Relaxed structures from a DFT study of an O vacancy near the interface of amorphous HfO2 on amorphous InGa3Zn2O8

They can include metastable forms and reference structures, such as a clean host or a free molecule. Learned potentials proposed many of the starting structures, and made any amorphous part.

A reaction's end (Ga30H2Hf40In10O159Zn20, charge +2), relaxed in r2SCAN:
261
Lattice="11 0 0 0 11 0 0 0 25.96" pbc="T T T"
Ga 0.824 4.848 0.231
O 0.618 1.336 0.361
Ga 1.807 9.346 0.544
O 4.418 5.831 0.6
O 4.291 0.019 0.663
O 0.569 8.002 0.794
O 3.47 8.487 0.866
Zn 4.802 1.917 1.041
O 10.249 5.827 0.973
In 9.722 2.425 1.095
O 7.674 9.963 1.333
O 1.823 5.482 1.701
Zn 7.274 0.829 1.752
O 7.121 5.785 1.776
Zn 7.047 7.939 1.795
In 9.764 9.818 1.841
O 1.015 10.351 1.926
Ga 1.401 1.28 2.12
Ga 4.492 9.76 2.078
O 3.156 2.02 2.179
O 6.298 2.507 2.219
Ga 0.532 6.768 2.291
O 9.003 7.772 2.296
O 0.585 3.017 2.378
In 3.501 6.736 2.388
O 9.329 0.865 2.506
Ga 8.899 5.604 2.519
O 8.924 3.715 2.575
Zn 5.957 4.404 2.624
Zn 2.618 3.821 2.709
O 5.22 8.053 2.85
O 5.75 10.998 3.007
O 1.755 7.849 3.13
O 4.228 4.889 3.368
O 3.332 10.156 3.458
O 10.596 5.804 3.573
Zn 4.062 0.986 3.692
Zn 7.784 2.691 3.748
Ga 1.519 9.64 3.723
Ga 0.141 4.056 3.878
O 10.302 9.61 3.977
O 1.183 0.738 4.063
O 8.184 6.045 4.277
In 10.112 0.744 4.535
In 9.057 7.93 4.485
Ga 6.731 10.612 4.485
O 1.88 4.238 4.574
Ga 5.426 7.853 4.71
O 7.096 8.851 4.687
O 6.525 3.652 4.861
O 3.473 6.88 4.88
O 8.02 0.96 4.952
O 10.188 2.95 5.019
Ga 3.44 5.037 5.168
O 3.718 1.955 5.252
Ga 7.221 5.188 5.533
O 1.62 9.296 5.588
O 5.901 6.423 5.723
O 5.892 0.189 6.014
In 1.943 1.222 6.004
Zn 5.106 2.908 6.111
Ga 2.758 8.003 6.127
O 4.574 8.662 6.357
O 9.735 7.869 6.454
O 10.828 0.293 6.561
Zn 0.019 9.279 6.683
Ga 7.461 1.042 6.807
Ga 10.452 3.36 6.795
O 4.098 4.504 6.829
Ga 4.749 10.337 7.144
O 7.941 5.141 7.244
O 1.078 2.634 7.281
O 10.528 5.106 7.304
Zn 5.662 7.203 7.423
O 3.045 10.997 7.397
O 6.337 2.331 7.519
O 9.109 2.267 7.575
Ga 9.124 6.576 7.612
O 2.036 7.406 7.712
O 8.332 10.699 7.801
Ga 9.947 0.582 8.221
Zn 0.937 5.848 8.258
O 7.414 7.592 8.254
In 7.72 3.572 8.661
O 0.385 9.8 8.664
O 5.793 10.373 8.65
Ga 4.225 4.632 8.765
O 4.564 6.611 8.9
Ga 7.466 9.365 8.88
Ga 2.198 10.302 8.888
Zn 1.784 2.61 8.993
O 3.784 2.838 9.143
Zn 5.452 1.545 9.164
O 10.205 6.872 9.207
Ga 2.862 7.359 9.443
O 3.476 9.146 9.546
O 6.038 4.571 9.613
O 2.378 5.432 9.581
O 1.952 0.739 9.963
O 7.186 2 10.045
Ga 10.728 8.65 10.009
O 9.908 0.98 10.053
In 6.337 6.598 10.21
O 8.961 9.286 10.156
O 8.87 4.136 10.447
O 6.443 8.786 10.509
O 1.351 7.818 10.603
Ga 4.888 9.876 10.636
O 1.137 3.098 10.733
Ga 9.572 5.852 10.678
O 4.853 0.702 10.793
Ga 8.294 0.889 11.009
Zn 0.494 0.403 11.134
In 3.3 1.964 11.21
O 8.162 6.816 11.231
Ga 1.853 4.76 11.361
Zn 7.168 3.442 11.498
O 3.542 3.995 11.688
O 0.016 5.3 11.656
Ga 7.974 8.749 11.719
O 5.102 6.634 11.902
O 0.099 9.583 11.886
In 10.245 3.117 11.952
O 7.718 10.63 12.224
O 4.509 9.345 12.351
O 8.277 2.076 12.495
Ga 1.138 8.018 12.493
Ga 4.704 5.03 12.566
O 10.901 1.259 12.786
O 2.149 6.305 12.838
O 2.734 0.906 12.916
O 6.209 4.056 12.981
Zn 5.687 8.052 13.169
O 1.296 3.678 13.305
O 10.585 7.355 13.373
O 7.599 8.215 13.437
Zn 10.329 10.389 13.459
Zn 3.406 10.184 13.559
O 9.724 4.187 13.752
Hf 0.295 5.489 13.828
Hf 7.379 0.779 14.055
Hf 1.452 1.888 14.076
O 2.076 8.595 14.081
O 4.345 5.198 14.449
Zn 8.882 7.264 14.497
O 5.645 2.012 14.744
Hf 3.183 6.898 14.72
O 8.892 10.651 14.739
Hf 5.842 3.993 15.018
O 4.912 7.932 14.95
O 0.539 10.894 15.085
O 6.08 10.595 15.228
O 8.363 2.103 15.331
O 7.48 5.06 15.363
O 1.683 5.622 15.372
O 2.88 2.301 15.527
O 3.313 10.481 15.478
O 0.123 2.373 15.628
O 10.116 5.907 15.588
Hf 9.325 3.934 15.754
Hf 9.881 0.84 16.096
Hf 4.532 0.921 16.077
Hf 1.571 9.482 16.143
O 7.858 7.645 16.235
Hf 6.108 8.884 16.4
O 2.677 7.661 16.624
O 10.962 8.129 16.679
Hf 1.775 3.029 17.136
O 10.993 4.152 17.12
Hf 0.697 6.235 17.053
O 5.692 4.158 17.163
Hf 7.136 5.901 17.277
O 5.457 7.125 17.466
O 10.121 10.417 17.515
O 5.928 1.153 17.565
O 8.487 4.385 17.588
Hf 9.17 8.532 17.757
O 7.488 9.707 17.826
O 9.489 1.885 17.869
O 3.522 1.97 17.888
O 4.92 9.667 17.886
O 2.15 10.195 17.851
O 2.201 4.842 18.026
O 1.032 1.756 18.472
Hf 3.714 8.012 18.466
Hf 5.294 2.779 18.677
O 8.249 6.887 18.666
Hf 9.98 3.699 18.905
O 10.732 5.838 18.888
O 1.684 7.558 19.005
Hf 10.108 0.48 19.249
Hf 6.45 10.951 19.223
Hf 2.678 0.534 19.307
H 6.033 7.681 19.353
O 10.132 8.507 19.529
O 6.956 2.169 19.716
O 3.835 6.384 19.746
Hf 1.724 5.652 19.906
O 4.648 0.98 19.958
H 6.023 7.969 20.039
O 3.264 9.454 20.075
O 8.382 10.825 20.08
O 8.71 4.577 20.18
O 0.821 10.868 20.209
O 0.641 3.947 20.273
O 4.654 3.646 20.394
Hf 9.43 6.529 20.437
O 9.848 2.126 20.468
Hf 0.967 8.821 20.537
O 2.412 1.857 21.019
O 6.163 9.884 21.012
Hf 7.562 3.283 21.319
O 0.367 6.855 21.256
O 8.059 7.746 21.307
Hf 0.551 2.357 21.542
Hf 4.559 5.439 21.463
O 6.588 5.012 21.809
O 2.498 5.52 21.773
Hf 8.139 9.685 21.835
Hf 4.335 9.146 21.888
O 10.299 9.54 21.929
Hf 4.223 2.072 21.993
O 5.254 7.281 22.103
O 2.267 8.454 22.15
O 9.108 5.709 22.424
O 4.155 0.061 22.503
O 6.215 2.183 22.508
O 4.179 3.99 22.947
O 8.648 2.88 22.966
Hf 7.264 6.704 22.954
O 0.422 3.525 23.128
Hf 1.548 6.785 23.101
O 0.462 0.963 23.192
O 7.297 8.704 23.52
O 8.697 10.801 23.512
Hf 10.687 10.188 23.768
Hf 9.59 4.445 23.941
O 3.141 1.768 24.021
O 0.251 8.21 23.963
O 4.269 9.024 24
O 3.123 6.4 24.28
Hf 7.094 2.2 24.441
O 5.819 5.953 24.419
O 0.287 5.813 24.549
Hf 3.897 10.933 24.587
O 6.058 0.318 24.657
Hf 1.238 2.222 24.66
O 8.495 6.44 24.728
Hf 4.11 4.506 24.895
O 1.889 10.297 24.94
O 8.006 3.897 25.149
Hf 7.5 9.993 25.179
Hf 4.645 7.493 25.285
O 5.403 3.01 25.425
Hf 10.147 7.375 25.438
O 10.642 3.502 25.53
O 2.293 3.853 25.494
O 9.604 9.431 25.542
O 8.201 1.239 25.88
Zn 7.099 5.433 25.872
O 6.314 8.37 25.947

A reaction's end (Ga30H2Hf40In10O159Zn20, charge +2), relaxed in r2SCAN:
261
Lattice="11 0 0 0 11 0 0 0 25.96" pbc="T T T"
Ga 0.844 4.86 0.23
O 0.621 1.339 0.373
Ga 1.816 9.355 0.554
O 4.502 5.74 0.684
O 4.287 10.993 0.651
O 0.613 7.983 0.756
O 3.467 8.462 0.901
Zn 4.76 1.891 1.011
O 10.244 5.833 0.961
In 9.729 2.443 1.111
O 7.652 9.981 1.326
Zn 7.258 0.868 1.739
O 1.824 5.505 1.703
O 7.168 5.874 1.709
Zn 7.072 7.977 1.799
In 9.751 9.851 1.851
O 0.996 10.35 1.922
Ga 1.387 1.29 2.135
O 6.22 2.607 2.147
Ga 4.496 9.775 2.097
O 3.142 2.023 2.177
Zn 5.754 4.562 2.156
Ga 0.493 6.779 2.278
O 9.054 7.811 2.297
O 0.573 3.034 2.387
O 9.307 0.876 2.488
Ga 8.886 5.588 2.528
In 3.455 6.774 2.462
O 8.86 3.713 2.551
Zn 2.633 3.835 2.71
O 5.222 8.075 2.855
O 5.747 0.053 3.002
O 1.689 7.866 3.153
O 4.242 4.912 3.36
O 3.311 10.167 3.452
O 10.575 5.793 3.564
Zn 4.033 1 3.711
Zn 7.574 2.817 3.664
Ga 1.478 9.665 3.735
Ga 0.176 4.073 3.903
O 10.291 9.648 3.997
O 1.158 0.747 4.058
O 8.148 6.062 4.263
In 10.075 0.799 4.528
In 9.063 7.942 4.482
Ga 6.732 10.639 4.48
O 1.91 4.276 4.564
Ga 5.447 7.87 4.712
O 7.101 8.873 4.667
O 8.002 0.976 4.942
O 3.464 6.902 4.862
O 10.227 2.966 5.028
O 6.57 3.566 5.07
Ga 3.48 5.054 5.168
O 3.676 1.949 5.276
Ga 7.208 5.183 5.535
O 1.621 9.329 5.599
O 5.88 6.42 5.716
O 5.875 0.204 6.005
In 1.907 1.196 6.027
Ga 2.757 8.025 6.123
Zn 5.059 2.88 6.169
O 4.577 8.674 6.348
O 9.732 7.883 6.45
O 10.811 0.31 6.562
Zn 0.008 9.3 6.686
Ga 7.449 1.075 6.787
Ga 10.451 3.376 6.804
O 4.081 4.513 6.84
Ga 4.747 10.349 7.145
O 1.066 2.633 7.299
O 10.535 5.128 7.283
O 7.936 5.172 7.255
Zn 5.657 7.211 7.417
O 3.041 10.994 7.415
O 6.308 2.307 7.569
O 9.094 2.288 7.566
Ga 9.124 6.59 7.61
O 2.046 7.421 7.71
O 8.315 10.724 7.798
Ga 9.927 0.608 8.22
Zn 0.941 5.865 8.242
O 7.402 7.616 8.253
In 7.701 3.582 8.649
O 0.392 9.801 8.664
O 5.777 10.37 8.656
Ga 4.217 4.64 8.77
O 4.556 6.62 8.891
Ga 7.461 9.389 8.883
Ga 2.199 10.304 8.909
Zn 1.778 2.614 9.007
Zn 5.457 1.527 9.187
O 3.773 2.848 9.157
O 10.202 6.879 9.203
Ga 2.86 7.367 9.452
O 6.03 4.585 9.606
O 2.367 5.445 9.581
O 3.471 9.151 9.584
O 1.954 0.747 9.979
Ga 10.727 8.657 10.006
O 9.913 0.984 10.052
O 7.202 1.992 10.051
In 6.342 6.621 10.186
O 8.962 9.292 10.154
O 8.876 4.138 10.429
O 6.452 8.81 10.522
O 1.341 7.822 10.611
O 1.104 3.11 10.736
Ga 9.564 5.854 10.667
Ga 4.888 9.88 10.659
O 4.855 0.708 10.815
Ga 8.31 0.891 11.024
Zn 0.492 0.41 11.145
In 3.299 1.971 11.22
O 8.158 6.821 11.226
Ga 1.823 4.769 11.349
Zn 7.175 3.435 11.466
O 3.506 4.005 11.69
O 0 5.321 11.668
Ga 7.982 8.746 11.725
O 5.058 6.688 11.845
O 0.096 9.591 11.896
In 10.233 3.126 11.969
O 7.769 10.624 12.25
O 4.538 9.385 12.389
O 8.273 2.083 12.509
Ga 4.689 5.071 12.494
Ga 1.127 8.033 12.504
O 10.885 1.259 12.797
O 2.128 6.323 12.846
O 2.715 0.912 12.921
O 6.217 4.13 12.89
Zn 5.681 8.045 13.165
O 1.258 3.679 13.32
O 10.58 7.377 13.406
O 7.59 8.205 13.443
Zn 10.325 10.387 13.475
Zn 3.419 10.214 13.588
O 9.691 4.21 13.76
Hf 0.277 5.501 13.836
Hf 7.399 0.768 14.07
Hf 1.433 1.887 14.087
O 2.091 8.617 14.089
O 4.338 5.223 14.37
Zn 8.864 7.268 14.533
O 5.669 1.999 14.648
Hf 3.176 6.891 14.704
O 8.913 10.641 14.782
Hf 5.84 4.004 14.92
O 4.92 7.912 14.96
O 0.547 10.9 15.104
O 6.108 10.601 15.282
O 8.374 2.095 15.359
O 1.686 5.62 15.373
O 2.889 2.306 15.513
O 7.445 5.032 15.457
O 3.35 10.516 15.514
O 10.116 5.912 15.608
O 0.117 2.358 15.658
Hf 9.293 3.959 15.764
Hf 9.878 0.835 16.14
Hf 4.588 0.976 16.059
Hf 1.593 9.494 16.139
O 7.853 7.629 16.253
Hf 6.145 8.815 16.385
O 2.681 7.659 16.621
O 10.982 8.133 16.677
O 5.466 4.01 16.931
Hf 1.801 3.038 17.119
O 0.003 4.154 17.113
Hf 0.712 6.241 17.054
Hf 7.038 5.75 17.472
O 10.134 10.401 17.543
O 5.947 1.214 17.6
O 8.492 4.3 17.636
O 5.45 7.156 17.552
Hf 9.166 8.492 17.73
O 7.511 9.688 17.796
O 3.516 2 17.909
O 4.963 9.661 17.946
O 2.181 10.181 17.863
O 9.402 1.829 17.969
O 2.214 4.85 18.035
O 1.016 1.792 18.464
Hf 3.696 8.019 18.453
Hf 5.282 2.911 18.64
O 8.27 6.858 18.686
H 7.787 2.219 18.93
Hf 10.089 3.659 18.911
O 10.768 5.819 18.9
H 6.263 4.799 19.046
O 1.672 7.554 19.003
Hf 6.318 10.792 19.146
Hf 10.062 0.383 19.315
Hf 2.688 0.553 19.299
O 10.132 8.519 19.527
O 7.095 2.287 19.627
O 3.832 6.41 19.739
Hf 1.739 5.652 19.915
O 4.697 0.977 19.956
O 3.259 9.443 20.081
O 8.279 10.832 20.079
O 8.829 4.539 20.188
O 0.836 10.853 20.2
O 0.704 3.927 20.304
O 4.563 3.56 20.422
Hf 9.448 6.516 20.427
O 9.891 2.079 20.495
Hf 0.98 8.814 20.527
O 6.112 9.723 20.916
O 2.432 1.788 21.043
O 0.374 6.847 21.27
O 8.088 7.729 21.327
Hf 7.662 3.38 21.393
Hf 4.586 5.404 21.398
Hf 0.582 2.326 21.561
O 2.543 5.549 21.787
Hf 8.098 9.674 21.813
O 6.592 4.99 21.865
Hf 4.339 9.092 21.88
O 10.258 9.579 21.895
Hf 4.261 2.041 21.98
O 5.267 7.237 22.063
O 2.266 8.455 22.159
O 6.282 2.172 22.437
O 9.072 5.639 22.409
O 4.217 0.018 22.501
O 4.208 3.976 22.934
Hf 7.245 6.716 22.946
O 8.704 2.858 22.997
O 0.45 3.512 23.141
Hf 1.571 6.79 23.113
O 0.462 0.952 23.212
O 7.234 8.723 23.495
O 8.665 10.796 23.501
Hf 10.651 10.191 23.747
O 0.229 8.216 23.926
O 3.151 1.741 24.012
Hf 9.624 4.452 23.954
O 4.276 8.97 24.015
Hf 7.104 2.194 24.432
O 5.802 5.968 24.427
O 3.108 6.386 24.36
O 0.295 5.819 24.543
Hf 3.899 10.9 24.568
O 6.057 0.325 24.654
Hf 1.256 2.213 24.675
O 8.512 6.492 24.688
Hf 4.126 4.49 24.864
O 1.907 10.286 24.943
O 8.002 3.921 25.115
Hf 7.483 9.987 25.171
Hf 4.635 7.48 25.339
O 5.406 2.99 25.396
Hf 10.161 7.397 25.436
O 10.66 3.508 25.544
O 2.312 3.845 25.498
O 9.594 9.439 25.535
Zn 7.161 5.497 25.815
O 8.196 1.263 25.882
O 6.317 8.366 25.942

A reaction's end (Ga30H2Hf40In10O159Zn20, charge +2), relaxed in r2SCAN:
261
Lattice="11 0 0 0 11 0 0 0 25.96" pbc="T T T"
Ga 0.832 4.842 0.227
O 0.621 1.33 0.364
Ga 1.813 9.342 0.549
O 4.498 5.736 0.672
O 4.278 10.984 0.654
O 0.589 7.986 0.774
O 3.466 8.45 0.888
Zn 4.762 1.878 1.019
O 10.244 5.82 0.963
In 9.724 2.431 1.103
O 7.655 9.962 1.321
Zn 7.262 0.848 1.736
O 1.823 5.494 1.696
O 7.163 5.856 1.708
Zn 7.066 7.965 1.796
In 9.754 9.83 1.845
O 1.004 10.344 1.92
Ga 1.386 1.28 2.128
Ga 4.493 9.763 2.096
O 3.141 2.014 2.18
O 6.224 2.59 2.154
Zn 5.763 4.541 2.17
Ga 0.499 6.767 2.281
O 9.04 7.791 2.303
O 0.573 3.025 2.38
In 3.46 6.761 2.448
O 9.313 0.859 2.483
Ga 8.884 5.581 2.528
O 8.865 3.702 2.553
Zn 2.631 3.827 2.709
O 5.221 8.063 2.853
O 5.747 0.04 3
O 1.7 7.853 3.151
O 4.242 4.902 3.357
O 3.316 10.156 3.458
O 10.576 5.785 3.565
Zn 4.034 0.99 3.713
Zn 7.58 2.804 3.667
Ga 1.482 9.653 3.732
Ga 0.172 4.061 3.898
O 10.293 9.631 3.992
O 1.159 0.738 4.057
O 8.148 6.045 4.267
In 10.076 0.785 4.521
In 9.056 7.93 4.483
Ga 6.729 10.628 4.482
O 1.908 4.266 4.563
Ga 5.44 7.856 4.714
O 7.095 8.862 4.673
O 8.002 0.966 4.941
O 3.469 6.892 4.865
O 10.228 2.956 5.029
O 6.571 3.554 5.075
Ga 3.478 5.044 5.169
O 3.676 1.947 5.275
Ga 7.207 5.172 5.542
O 1.618 9.315 5.598
O 5.883 6.412 5.724
O 5.873 0.2 6.006
In 1.905 1.195 6.022
Ga 2.757 8.014 6.124
Zn 5.058 2.875 6.175
O 4.575 8.664 6.355
O 9.728 7.875 6.451
O 10.807 0.302 6.559
Zn 0.003 9.294 6.68
Ga 7.448 1.075 6.785
Ga 10.447 3.371 6.804
O 4.078 4.509 6.848
Ga 4.745 10.342 7.145
O 1.062 2.625 7.302
O 10.529 5.119 7.297
O 7.931 5.166 7.264
Zn 5.661 7.202 7.426
O 3.039 10.991 7.41
O 6.307 2.301 7.576
O 9.089 2.286 7.569
Ga 9.118 6.587 7.617
O 2.044 7.408 7.71
O 8.31 10.723 7.801
Ga 9.924 0.604 8.216
Zn 0.94 5.855 8.251
O 7.405 7.611 8.259
In 7.698 3.579 8.663
O 0.387 9.8 8.663
O 5.775 10.365 8.659
Ga 4.218 4.637 8.784
O 4.562 6.618 8.908
Ga 7.457 9.384 8.883
Ga 2.196 10.302 8.903
Zn 1.783 2.612 9.004
Zn 5.459 1.516 9.193
O 3.778 2.842 9.161
O 10.201 6.88 9.207
Ga 2.857 7.362 9.449
O 6.031 4.581 9.63
O 2.373 5.44 9.589
O 3.467 9.146 9.575
O 1.956 0.741 9.978
Ga 10.722 8.657 10.007
O 9.906 0.991 10.05
O 7.188 2.008 10.07
In 6.336 6.613 10.214
O 8.957 9.298 10.157
O 8.87 4.143 10.447
O 6.444 8.799 10.525
O 1.34 7.822 10.609
O 1.129 3.104 10.741
Ga 9.569 5.859 10.676
Ga 4.88 9.869 10.66
O 4.854 0.695 10.823
Ga 8.302 0.897 11.021
Zn 0.487 0.412 11.134
In 3.304 1.97 11.217
O 8.163 6.826 11.235
Ga 1.846 4.765 11.367
Zn 7.17 3.451 11.502
O 3.537 4.004 11.698
O 0.011 5.313 11.663
Ga 7.976 8.756 11.725
O 5.098 6.651 11.908
O 0.095 9.595 11.893
In 10.24 3.131 11.957
O 7.74 10.636 12.241
O 4.507 9.344 12.378
O 8.281 2.085 12.511
Ga 1.131 8.032 12.499
Ga 4.707 5.04 12.561
O 10.9 1.272 12.79
O 2.144 6.322 12.847
O 2.741 0.922 12.932
O 6.219 4.083 12.979
Zn 5.689 8.053 13.192
O 1.292 3.695 13.308
O 10.582 7.369 13.386
O 7.6 8.221 13.445
Zn 10.319 10.403 13.462
Zn 3.405 10.2 13.573
O 9.72 4.202 13.762
Hf 0.29 5.504 13.834
Hf 7.384 0.795 14.063
Hf 1.448 1.904 14.076
O 2.074 8.609 14.093
O 4.343 5.208 14.444
Zn 8.872 7.264 14.506
O 5.652 2.028 14.731
Hf 3.182 6.904 14.718
O 8.895 10.664 14.758
Hf 5.845 4.012 15.017
O 4.922 7.924 14.984
O 0.543 10.91 15.09
O 6.078 10.608 15.235
O 8.366 2.119 15.343
O 7.477 5.082 15.384
O 1.684 5.629 15.377
O 2.88 2.319 15.528
O 3.317 10.493 15.498
O 0.129 2.385 15.637
O 10.116 5.921 15.6
Hf 9.315 3.956 15.762
Hf 4.536 0.946 16.068
Hf 9.887 0.856 16.106
Hf 1.567 9.49 16.137
O 7.846 7.66 16.244
Hf 6.116 8.903 16.415
O 2.672 7.662 16.623
O 10.968 8.137 16.675
Hf 1.777 3.032 17.139
O 5.66 4.153 17.136
O 10.994 4.16 17.127
Hf 0.705 6.243 17.059
Hf 7.131 5.926 17.314
O 10.154 10.432 17.521
O 5.93 1.173 17.556
O 8.481 4.399 17.602
O 5.47 7.195 17.558
Hf 9.187 8.548 17.746
O 7.514 9.74 17.804
O 9.487 1.891 17.883
O 3.52 1.961 17.888
O 4.94 9.706 17.927
O 2.173 10.145 17.87
O 2.211 4.845 18.033
O 1.038 1.747 18.47
Hf 3.686 8.058 18.456
Hf 5.298 2.789 18.67
O 8.308 6.91 18.653
Hf 9.982 3.707 18.908
O 10.752 5.831 18.902
O 1.671 7.552 19.006
H 5.902 5.734 19.211
Hf 6.428 10.929 19.198
Hf 2.677 0.53 19.304
Hf 10.093 0.479 19.26
H 6.554 5.476 19.505
O 10.145 8.526 19.528
O 6.951 2.202 19.715
O 3.848 6.439 19.755
Hf 1.738 5.651 19.91
O 4.652 0.976 19.962
O 3.247 9.456 20.089
O 8.36 10.836 20.088
O 8.706 4.591 20.175
O 0.811 10.873 20.215
O 0.655 3.94 20.28
O 4.587 3.633 20.378
Hf 9.46 6.531 20.437
O 9.834 2.138 20.478
Hf 0.976 8.823 20.538
O 6.143 9.78 20.918
O 2.414 1.822 21.032
Hf 7.614 3.248 21.326
O 0.385 6.855 21.265
O 8.055 7.716 21.287
Hf 0.557 2.344 21.542
Hf 4.57 5.404 21.456
O 6.598 4.949 21.848
O 2.521 5.527 21.784
Hf 8.126 9.656 21.809
Hf 4.356 9.101 21.87
O 10.28 9.523 21.923
Hf 4.24 2.038 21.979
O 5.283 7.244 22.056
O 2.282 8.446 22.158
O 9.122 5.684 22.41
O 4.201 0.022 22.495
O 6.236 2.158 22.493
O 4.185 3.963 22.941
Hf 7.259 6.684 22.926
O 8.686 2.836 22.98
O 0.447 3.51 23.127
Hf 1.567 6.785 23.112
O 0.453 0.949 23.196
O 7.264 8.697 23.486
O 8.678 10.781 23.495
Hf 10.665 10.179 23.759
Hf 9.611 4.43 23.926
O 3.147 1.733 24.008
O 0.256 8.207 23.952
O 4.29 8.971 24.002
O 3.115 6.375 24.341
Hf 7.102 2.191 24.435
O 5.8 5.953 24.41
O 0.294 5.804 24.542
Hf 3.903 10.896 24.568
O 6.058 0.305 24.662
Hf 1.249 2.202 24.662
O 8.507 6.472 24.687
Hf 4.119 4.478 24.879
O 1.905 10.279 24.939
O 7.999 3.913 25.109
Hf 7.49 9.969 25.162
Hf 4.641 7.472 25.32
O 5.399 2.983 25.409
Hf 10.16 7.373 25.432
O 10.649 3.495 25.527
O 2.303 3.832 25.497
O 9.597 9.423 25.533
Zn 7.155 5.488 25.81
O 8.197 1.25 25.884
O 6.321 8.349 25.932
